Relaxed crystal structures

GaTeBr (Pnnm), relaxed in HSE06+D3:
{"group": "Pnnm", "cell": {"a": 5.915, "b": 14.83, "c": 4.057}, "sites": [["Ga", "4g", 0.0142, 0.1902, 0], ["Te", "4g", 0.2417, 0.3414, 0], ["Br", "4g", 0.2675, 0.0702, 0]]}

GaSCl (Pnnm), relaxed in HSE06+D3:
{"group": "Pnnm", "cell": {"a": 5.329, "b": 14.528, "c": 3.617}, "sites": [["Ga", "4g", 0.025, 0.188, 0], ["S", "4g", 0.2598, 0.3214, 0], ["Cl", "4g", 0.2677, 0.0714, 0]]}

GaSCl (Pmn21), relaxed in HSE06+D3:
{"group": "Pmn2_1", "cell": {"a": 3.643, "b": 7.356, "c": 5.188}, "sites": [["Ga", "2a", 0, 0.8709, 0.035], ["S", "2a", 0, 0.1383, 0.2646], ["Cl", "2a", 0, 0.6344, 0.2714]]}

GaSBr (Pmn21), relaxed in HSE06+D3:
{"group": "Pmn2_1", "cell": {"a": 3.676, "b": 7.754, "c": 5.227}, "sites": [["Ga", "2a", 0, 0.8769, 0.035], ["S", "2a", 0, 0.1287, 0.2676], ["Br", "2a", 0, 0.6331, 0.2755]]}

GaSCl (P3m1), relaxed in r2SCAN+rVV10:
{"group": "P3m1", "cell": {"a": 3.628, "c": 6.137}, "sites": [["Ga", "1a", 0, 0, 0.148], ["S", "1b", "1/3", "2/3", -0.0131], ["Cl", "1a", 0, 0, 0.4939]]}

GaSeCl (P3m1), relaxed in r2SCAN+rVV10:
{"group": "P3m1", "cell": {"a": 3.781, "c": 6.237}, "sites": [["Ga", "1a", 0, 0, 0.175], ["Se", "1b", "1/3", "2/3", 0.0005], ["Cl", "1a", 0, 0, 0.5167]]}
